SrNi2Sb2 (P-4m2)

SrNi2Sb2 was modelled from SrCu2Bi2 (P-4m2; itself a randomly generated crystal) by replacing Bi by Sb, then replacing Cu by Ni.

How was it computed?
PBE: plane-wave DFT (VASP), gave the structure
MACE-MPA-0: machine-learned potential, relaxed for itself

Computing times, on virtual CPUs of a shared server
Method | k-points | Work | Runs | Total CPU time
PBE (VASP) | 10×10×5 | 3 cells of 5 atoms, relaxed | 17 | 21 min
r2SCAN+rVV10 (VASP) | 10×10×5 | 2 cells of 5 atoms, fixed geometry | 2 | 32 min
MACE-MPA-0 | n/a | 3 cells of 5 atoms, relaxed, some with phonons | 38 | under 20 s
This crystal was computed as one of a series. A total includes any relaxation, mostly from another method's geometry, and further runs for band edges, spin states, other properties or references, whose cells and meshes can differ.

A machine-learned potential finds that this structure, once disturbed, distorts and gains at least 142 meV per atom. The properties listed below are for a state with no moment on Ni. The density of states is a broadened average over interpolated bands, and can be 20% or more from the value at the Fermi level itself.

What does the calculation predict?
Property | Method and value
Formation energy (eV/atom) | PBE gives −0.167, MACE-MPA-0 gives −0.126
Volume per atom (Å³) | PBE gives 22.37, MACE-MPA-0 gives 22.87
Density of states at E_F (states/eV per atom) | PBE gives 0.51

It has no band gap in PBE, and the states at the Fermi level are mainly Ni d. With 13×13×6 k-points in place of 10×10×5, PBE gives a density of states at E_F of 0.46 states/eV per atom. Local-orbital LDA in the program SIESTA disagrees on the volume per atom, giving 20.06 Å³.

What is known of its stability?
At 0 K, MACE-MPA-0 finds a vibration that is very soft or unstable.

Where are the atoms?
data_SrNi2Sb2
_symmetry_space_group_name_H-M 'P-4m2'
_symmetry_Int_Tables_number 115
_cell_length_a 3.51
_cell_length_b 3.51
_cell_length_c 9.077
_cell_angle_alpha 90
_cell_angle_beta 90
_cell_angle_gamma 90
loop_
_atom_site_label
_atom_site_fract_x
_atom_site_fract_y
_atom_site_fract_z
Ni1 0 0.5 0.0834
Sr1 0 0 0.5
Sb1 0.5 0 0.1957